Relaxed surfaces of SrLaTiAlO6 (F-43m)

Miller indices refer to the conventional cell with roughly a = 7.7 Å. A slab's termination, or an adsorbate's site, needn't be the most stable one. Unless it was free, the lattice is the bulk crystal's, which may come from another functional.

A (110) slab (4 Al, 4 La, 24 O, 4 Sr and 4 Ti atoms), relaxed in r2SCAN with the first 16 atoms held:
40
Lattice="5.4348 0 0 0 7.686 0 0 0 26.5442" pbc="T T F"
Al 2.717 0 11.913
Sr 0 1.922 11.913
O 2.717 1.897 11.913
Ti 2.717 3.843 11.913
La 0 5.765 11.913
O 2.717 5.789 11.913
O 1.376 0 13.255
O 4.059 0 13.255
O 1.341 3.843 13.289
O 4.093 3.843 13.289
Ti 0 0 14.631
O 0 1.946 14.631
La 2.717 1.922 14.631
Al 0 3.843 14.631
O 0 5.74 14.631
Sr 2.717 5.765 14.631
O 1.725 0.072 8.135
O 3.827 3.706 8.179
O 0.035 5.729 9.131
Sr 2.799 5.722 9.102
O 0.065 1.938 9.165
La 2.817 1.969 9.163
Ti 0.296 7.666 9.213
Al 5.262 3.836 9.265
O 1.47 3.843 10.321
O 3.954 0.01 10.388
O 4.247 3.888 10.749
O 1.247 7.627 10.748
O 3.905 0.045 15.795
O 1.47 3.784 15.796
O 1.247 0 16.224
O 4.198 3.853 16.156
Ti 2.422 3.823 17.332
Al 2.89 7.679 17.28
O 2.682 1.886 17.413
Sr 5.353 1.879 17.442
O 2.653 5.781 17.379
La 5.335 5.812 17.382
O 0.992 3.915 18.409
O 4.325 7.549 18.366

A (110) slab (4 Al, 4 La, 24 O, 4 Sr and 4 Ti atoms), relaxed in r2SCAN with the first 20 atoms held:
40
Lattice="5.4348 0 0 0 7.686 0 0 0 25.1682" pbc="T T F"
O 1.341 3.843 10.537
O 4.093 3.843 10.537
O 1.376 0 10.572
O 4.059 0 10.572
Al 2.717 0 11.913
Sr 0 1.922 11.913
O 2.717 1.897 11.913
Ti 2.717 3.843 11.913
La 0 5.765 11.913
O 2.717 5.789 11.913
O 1.376 0 13.255
O 4.059 0 13.255
O 1.341 3.843 13.289
O 4.093 3.843 13.289
Ti 0 0 14.631
O 0 1.946 14.631
La 2.717 1.922 14.631
Al 0 3.843 14.631
O 0 5.74 14.631
Sr 2.717 5.765 14.631
O 1.406 0.031 7.884
O 4.028 0.031 7.884
O 1.345 3.625 7.957
O 4.09 3.625 7.957
Sr 2.717 5.677 8.508
La 2.717 1.858 8.76
Ti 0 7.585 8.997
Al 0 3.817 9.177
O 0 1.904 9.321
O 0 5.693 9.341
O 1.302 3.857 16.124
O 4.133 3.857 16.124
O 1.354 0.022 16.175
O 4.08 0.022 16.175
La 0 5.761 17.161
Al 2.717 7.659 17.339
Sr 0 1.891 17.361
Ti 2.717 3.775 17.368
O 2.717 1.89 17.585
O 2.717 5.801 17.571

A (110) slab (4 Al, 4 La, 24 O, 4 Sr and 4 Ti atoms), relaxed in r2SCAN with the first 20 atoms held:
40
Lattice="5.4348 0 0 0 7.686 0 0 0 25.1682" pbc="T T F"
O 1.341 3.843 10.537
O 4.093 3.843 10.537
O 1.376 0 10.572
O 4.059 0 10.572
Al 2.717 0 11.913
Sr 0 1.922 11.913
O 2.717 1.897 11.913
Ti 2.717 3.843 11.913
La 0 5.765 11.913
O 2.717 5.789 11.913
O 1.376 0 13.255
O 4.059 0 13.255
O 1.341 3.843 13.289
O 4.093 3.843 13.289
Ti 0 0 14.631
O 0 1.946 14.631
La 2.717 1.922 14.631
Al 0 3.843 14.631
O 0 5.74 14.631
Sr 2.717 5.765 14.631
O 1.404 0.047 7.887
O 4.031 0.047 7.887
O 1.341 3.66 7.955
O 4.094 3.66 7.955
Sr 2.717 5.693 8.506
La 2.717 1.865 8.752
Ti 0 7.603 9.01
Al 0 3.821 9.177
O 0 1.907 9.34
O 0 5.703 9.362
O 1.35 3.843 16.135
O 4.085 3.843 16.135
O 1.326 0.037 16.198
O 4.109 0.037 16.198
La 0 5.613 17.181
Sr 0 1.952 17.261
Al 2.717 7.663 17.262
Ti 2.717 3.684 17.596
O 2.717 1.736 17.818
O 2.717 5.964 17.769

A (211) slab (7 Al, 7 La, 42 O, 7 Sr and 7 Ti atoms), relaxed in r2SCAN with the first 26 atoms held:
70
Lattice="5.4348 0 0 0 13.3126 0 0 0 26.6423" pbc="T T F"
O 2.717 1.123 11.732
La 0 1.109 11.752
Ti 0 4.438 11.752
Sr 0 7.766 11.752
O 2.717 7.752 11.772
Al 0 11.094 11.752
O 1.376 5.561 12.547
O 4.059 5.561 12.547
O 1.341 12.189 12.527
O 4.093 12.189 12.527
Ti 2.717 0 13.321
O 0 3.314 13.341
Sr 2.717 3.328 13.321
Al 2.717 6.656 13.321
O 0 9.999 13.301
La 2.717 9.984 13.321
O 1.341 1.123 14.116
O 4.093 1.123 14.116
O 1.376 7.752 14.096
O 4.059 7.752 14.096
Al 0 2.219 14.89
La 0 5.547 14.89
O 2.717 5.561 14.87
Ti 0 8.875 14.89
Sr 0 12.203 14.89
O 2.717 12.189 14.91
O 5.425 5.685 7.469
O 0.013 12.11 7.551
Sr 0.024 3.6 8.375
La 5.31 10.081 8.695
O 2.913 10.188 8.723
Ti 0.001 0.091 8.758
O 2.688 3.676 8.828
Al 5.419 6.738 8.761
O 1.246 7.903 9.23
O 1.414 1.097 9.293
O 4.054 1.151 9.292
O 4.039 7.723 9.295
Ti 2.693 8.902 10.049
Al 2.713 2.307 10.056
La 2.726 5.449 10.195
O 0.058 5.581 10.158
O 5.404 12.225 10.19
Sr 2.707 12.203 10.264
O 1.333 10.055 10.924
O 1.319 3.234 10.996
O 4.065 3.294 10.994
O 4.128 9.991 10.989
O 1.355 3.272 15.663
O 4.137 3.347 15.657
O 4.007 9.937 15.676
O 1.301 10.06 15.659
La 2.707 1.169 16.33
Sr 2.749 7.736 16.424
O 5.379 1.129 16.47
O 0.047 7.685 16.46
Ti 2.724 4.363 16.615
Al 2.733 11.012 16.602
O 1.54 12.342 17.335
O 1.302 5.459 17.373
O 4.091 5.531 17.373
O 4.138 12.041 17.374
O 2.751 2.983 17.85
Al 0.008 6.551 17.86
O 2.463 9.761 17.932
Ti 0.023 13.214 17.877
Sr 5.419 3.198 18.11
La 0.225 9.708 18.128
O 0.028 7.738 19.079
O 5.424 1.008 19.193

A (100) slab (3 Al, 3 La, 18 O, 3 Sr and 3 Ti atoms), relaxed in r2SCAN with the first 10 atoms held:
30
Lattice="5.4348 0 0 0 5.4348 0 0 0 25.272" pbc="T T F"
Al 0 0 11.663
O 1.341 1.341 11.663
O 4.093 1.341 11.663
Ti 2.717 2.717 11.663
O 1.341 4.093 11.663
O 4.093 4.093 11.663
O 0 0 13.56
La 2.717 0 13.585
Sr 0 2.717 13.585
O 2.717 2.717 13.609
Ti 0 0 7.892
O 1.358 1.397 7.864
O 4.077 1.397 7.864
Al 2.717 2.717 7.922
O 1.358 4.038 7.864
O 4.077 4.038 7.864
La 0 2.717 9.501
Sr 2.717 0 9.596
O 0 0 9.753
O 2.717 2.717 9.77
Ti 0 0 15.479
Al 2.717 2.717 15.521
O 1.365 1.384 15.566
O 4.07 1.384 15.566
O 1.365 4.051 15.566
O 4.07 4.051 15.566
La 0 2.717 17.206
Sr 2.717 0 17.342
O 0 0 17.525
O 2.717 2.717 17.496

A (210) slab (6 Al, 6 La, 36 O, 6 Sr and 6 Ti atoms), relaxed in r2SCAN with the first 20 atoms held:
60
Lattice="7.686 0 0 -3.843 8.5932 0 0 0 25.1253" pbc="T T F"
La 1.922 0.859 11.268
Sr 5.765 0.859 11.268
O 0 5.134 11.257
O 3.843 5.178 11.279
O 0 2.589 12.106
O 3.843 2.567 12.149
O -1.946 6.875 12.128
Ti 0 6.875 12.128
O 1.946 6.875 12.128
Al 3.843 6.875 12.128
O 3.843 0.022 12.998
La -1.922 4.297 12.987
Sr 1.922 4.297 12.987
O 3.843 8.571 12.976
Ti 0 1.719 13.846
O 1.946 1.719 13.846
Al 3.843 1.719 13.846
O 5.74 1.719 13.846
O 3.843 6.026 13.824
O 0 6.004 13.868
O 3.629 6.848 7.982
O 0.115 6.948 7.987
Sr 1.913 2.609 8.096
La 5.787 2.673 8.213
O 1.901 0.132 8.475
O 5.76 0.318 8.459
O 3.925 4.103 8.589
O -0.028 4.171 8.631
Ti 3.836 8.421 8.74
Al -0.022 8.528 8.76
La 1.679 6.008 9.227
Sr -1.896 6.023 9.308
O 3.797 1.665 9.373
O 0.017 1.758 9.485
O 1.899 3.423 10.38
O 5.783 3.402 10.413
Al 0.013 3.455 10.447
O -0.024 7.832 10.412
O 3.879 7.796 10.447
Ti 3.801 3.543 10.475
O -0.014 3.474 14.546
O 3.861 3.416 14.599
La 2.005 7.488 14.663
Sr -1.942 7.612 14.687
O -1.881 5.106 15.468
O 1.899 5.161 15.46
O 3.856 0.879 15.671
O -0.006 0.961 15.681
Al -0.008 5.072 15.656
Ti 3.9 5.074 15.759
Sr 5.805 2.669 16.436
La 1.852 2.769 16.425
O 0.018 6.889 16.412
O 3.82 6.932 16.356
O 0.106 3.921 17.073
Al 3.859 8.491 17.099
O 3.784 3.961 17.158
Ti 0.018 8.465 17.152
O 1.864 0.237 17.52
O 5.809 0.169 17.508
